Relaxed structures: F-43m CdTe(110) on P-4m2 CdZnTe2(100) [zincblende (110)]

1 cell of CdTe(110) on 1 of CdZnTe2(100), with [1-10] along [010]; the film is strained by −2.2% and −4.0% in the plane and +3.1% along its normal. The learned potential PET-MAD placed the film on the substrate, for up to three pairs of terminations. DFT then relaxed up to 6 Å on each side of the interface, with the rest of the substrate held and the rest of the film rigid, and the same atoms of each slab alone.

The strained slab of F-43m CdTe(110) alone (10 Cd and 10 Te atoms), relaxed in r2SCAN+rVV10:
20
Lattice="4.4305 0 0 0 6.3806 0 0 0 35.84" pbc="T T F"
Te 2.159 4.518 6.976
Cd 4.373 5.905 7.831
Cd 2.156 3.293 9.491
Te 4.37 1.571 9.664
Te 2.158 4.686 11.971
Cd 4.372 6.379 11.972
Te 4.373 1.496 14.351
Cd 2.157 3.189 14.352
Te 2.158 4.686 16.732
Cd 4.372 6.379 16.732
Te 4.373 1.496 19.112
Cd 2.157 3.189 19.112
Te 2.158 4.686 21.492
Cd 4.372 6.379 21.493
Te 4.373 1.496 23.872
Cd 2.157 3.189 23.873
Te 2.155 4.757 26.179
Cd 4.371 0.098 26.35
Cd 2.158 2.708 28.013
Te 4.374 1.321 28.864

The interface (15 Cd, 20 Te and 5 Zn atoms), relaxed in r2SCAN+rVV10:
40
Lattice="4.4305 0 0 0 6.3806 0 0 0 57.6" pbc="T T F"
Te 4.429 1.645 6.725
Zn 2.212 2.778 7.514
Cd 0.002 0.088 9.069
Te 2.215 4.718 9.239
Te 0 1.727 11.394
Zn 2.215 3.19 11.394
Cd 0 0 13.609
Te 2.215 4.653 13.609
Te 0 1.727 15.824
Zn 2.215 3.19 15.824
Cd 0 0 18.039
Te 2.215 4.653 18.039
Te 0 1.727 20.255
Zn 2.215 3.19 20.255
Cd 0.006 0.008 22.471
Te 2.219 4.664 22.451
Zn 2.215 3.184 24.644
Te 4.43 1.728 24.689
Te 2.219 4.67 26.817
Cd 0.005 6.376 26.901
Cd 2.219 3.178 29.204
Te 0.003 1.48 29.267
Te 2.212 4.651 31.601
Cd 4.428 6.343 31.623
Te 4.428 1.47 33.982
Cd 2.212 3.164 33.983
Te 2.213 4.66 36.363
Cd 4.427 6.354 36.363
Te 4.428 1.47 38.743
Cd 2.212 3.164 38.743
Te 2.213 4.66 41.123
Cd 4.427 6.354 41.124
Te 4.428 1.47 43.503
Cd 2.212 3.164 43.504
Te 2.213 4.66 45.883
Cd 4.427 6.354 45.884
Te 4.426 1.542 48.191
Cd 2.211 3.263 48.361
Cd 4.429 5.873 50.025
Te 2.214 4.486 50.875
